Relaxed crystal structures

FeClF (Pmmn), relaxed in r2SCAN+rVV10:
{"group": "Pmmn", "origin": 2, "cell": {"a": 3.612, "b": 3.746, "c": 7.772}, "sites": [["Fe", "2a", 0.25, 0.25, 0.1535], ["F", "2b", 0.25, 0.75, 0.0589], ["Cl", "2b", 0.25, 0.75, 0.6633]]}
